Relaxed structures: Fm-3m NaCl(100) on P4/nmm Bi2OS2(001)

1 cell of NaCl(100) on 1 of Bi2OS2(001), with [01-1] along [100]; the film is strained by +0.7% and +0.7% in the plane and +0.0% along its normal. The learned potential PET-MAD placed the film on the substrate, for up to three pairs of terminations. DFT then relaxed up to 6 Å on each side of the interface, with the rest of the substrate held and the rest of the film rigid, and the same atoms of each slab alone.

The interface (8 Bi, 7 Cl, 7 Na, 4 O and 8 S atoms), relaxed in r2SCAN+rVV10:
34
Lattice="3.9508 0 0 0 3.9508 0 0 0 57.6" pbc="T T F"
S 0.004 1.98 6.591
Bi 1.967 0.002 6.935
S 1.976 0.002 9.42
Bi 0 1.975 10.755
O 0 0 12.01
O 1.975 1.975 12.01
Bi 1.975 0 13.265
S 0 1.975 14.616
Bi 0 1.975 17.12
S 1.975 0 17.481
S 0 1.975 20.459
Bi 1.975 0 20.82
S 1.975 0 23.324
Bi 0 1.975 24.675
O 0 0 25.93
O 1.975 1.975 25.93
Bi 1.975 0 27.185
S 3.949 1.972 28.528
Bi 3.944 1.965 31.021
S 1.964 3.924 31.4
Cl 3.927 1.941 34.321
Na 1.953 3.916 34.314
Na 3.919 1.936 37.092
Cl 1.944 3.912 37.095
Cl 3.917 1.935 39.87
Na 1.942 3.91 39.87
Na 3.917 1.935 42.645
Cl 1.942 3.91 42.645
Cl 3.917 1.935 45.421
Na 1.942 3.91 45.421
Na 3.929 1.94 48.214
Cl 1.944 3.909 48.183
Na 1.945 3.909 50.917
Cl 3.92 1.932 51.022

The strained slab of Fm-3m NaCl(100) alone (7 Cl and 7 Na atoms), relaxed in r2SCAN+rVV10:
14
Lattice="3.9508 0 0 0 3.9508 0 0 0 30.24" pbc="T T F"
Cl 3.928 1.933 6.748
Na 1.955 3.911 6.856
Na 3.921 1.934 9.547
Cl 1.938 3.909 9.582
Cl 3.914 1.932 12.34
Na 1.938 3.907 12.34
Na 3.914 1.932 15.116
Cl 1.938 3.907 15.116
Cl 3.914 1.932 17.891
Na 1.938 3.907 17.891
Na 3.925 1.937 20.684
Cl 1.94 3.906 20.653
Na 1.942 3.906 23.387
Cl 3.917 1.929 23.492
